Relaxed structures from a DFT study of the aqueous cleavage of the B-N bond of B(OH)2-NHBH2 (a cluster model of boron nitride) by HF; 3 further explicit waters

They can include metastable forms and fragments. Learned potentials proposed many of the starting structures.

The reactants' complex (2 B, 1 F, 12 H, 1 N and 5 O atoms, singlet), relaxed in B3LYP-D4 in a continuum of water:
21
pbc="F F F"
B 0.022 -4.093 -0.453
N -0.658 -3.073 0.227
B -0.579 -1.639 0.008
O 0.24 -1.111 -0.97
O -1.334 -0.826 0.793
F 2.303 2.514 -0.511
O 0.881 2.916 1.84
O 0.383 1.551 -1.581
O -1.274 1.897 0.524
H -0.154 -5.248 -0.147
H 0.785 -3.809 -1.349
H -1.291 -3.349 0.977
H 0.732 -1.781 -1.471
H -1.267 0.148 0.639
H 1.492 2.083 -1.001
H 1.491 2.871 1.073
H 0.848 3.854 2.08
H 0.418 0.57 -1.47
H -0.348 1.807 -0.963
H -2.1 2.386 0.656
H -0.591 2.332 1.098

The products' complex (2 B, 1 F, 12 H, 1 N and 5 O atoms, singlet), relaxed in B3LYP-D4 in a continuum of water:
21
pbc="F F F"
B -0.568 -2.283 1.002
N -1.211 -1.623 -0.042
B 2.532 -0.336 0.044
O 2.086 0.681 0.816
O 2.11 -0.724 -1.179
F 3.565 -1.058 0.569
O -2.017 0.98 1.482
O -0.023 0.572 -2.149
O -0.046 2.163 0.045
H -1.192 -3.065 1.682
H 0.595 -2.056 1.228
H -2.172 -1.824 -0.31
H 1.328 1.219 0.474
H 1.341 -0.22 -1.56
H 0.112 1.011 -3.002
H -1.864 0.083 1.127
H -2.924 1.2 1.217
H -0.739 -0.999 -0.695
H -0.1 1.295 -1.481
H -0.002 3.127 0.132
H -0.812 1.86 0.598

An intermediate (2 B, 1 F, 12 H, 1 N and 5 O atoms, singlet), relaxed in B3LYP-D4 in a continuum of water:
21
pbc="F F F"
B -1.45 -1.158 2.932
N -0.791 -0.125 2.281
B -0.268 -0.038 0.858
O -0.649 -1.171 0.032
O -0.671 1.231 0.194
F 1.202 0.06 0.902
O 2.693 1.081 -1.164
O -0.382 -1.049 -2.63
O 0.293 1.379 -2.108
H -1.71 -2.187 2.341
H -1.771 -1.049 4.096
H 0.069 0.444 -2.461
H -0.798 -1.974 0.552
H -1.634 1.341 0.203
H 2.313 0.729 -0.329
H 3.162 1.892 -0.913
H 1.281 1.35 -1.876
H 0.344 -1.614 -2.936
H -0.475 -1.232 -1.654
H -0.169 1.382 -1.152
H -0.588 0.707 2.834

An intermediate (2 B, 1 F, 12 H, 1 N and 5 O atoms, singlet), relaxed in B3LYP-D4 in a continuum of water:
21
pbc="F F F"
B -2.321 0.491 -1.654
N -0.873 0.451 -1.539
B -0.352 -1.093 -0.847
O 1.076 -1.048 -0.863
O -0.933 -1.228 0.425
F -0.89 -2.026 -1.761
O 0.203 2.291 0.436
O 2.699 -0.924 1.325
O 0.485 0.294 2.31
H -2.838 0.147 -2.683
H -2.963 0.832 -0.697
H -0.48 1.143 -0.871
H 1.456 -1.075 -1.753
H -0.488 -0.704 1.124
H 2.171 -1.044 0.497
H 2.87 -1.821 1.65
H -0.379 0.513 -2.434
H 1.359 -0.142 2.148
H 0.288 1.664 1.192
H -0.455 2.941 0.722
H 0.367 0.338 3.271

An intermediate (2 B, 1 F, 12 H, 1 N and 5 O atoms, singlet), relaxed in B3LYP-D4 in a continuum of water:
21
pbc="F F F"
B 0.384 1.676 -2.433
N -0.559 0.777 -1.955
B -0.396 -0.342 -0.957
O -1.18 0.078 0.335
O 0.968 -0.662 -0.63
F -1.078 -1.525 -1.351
O -1.031 -1.691 2.235
O -0.322 2.38 1.273
O 1.553 -2.139 1.569
H 0.073 2.532 -3.232
H 1.535 1.612 -2.05
H -1.515 0.886 -2.295
H -1.158 -0.619 1.077
H 1.577 0.058 -0.853
H 0.03 2.883 0.52
H -0.098 -1.996 2.083
H -1.589 -2.465 2.062
H -0.848 0.949 0.718
H 0.437 2.267 1.868
H 1.804 -3.03 1.285
H 1.414 -1.626 0.731
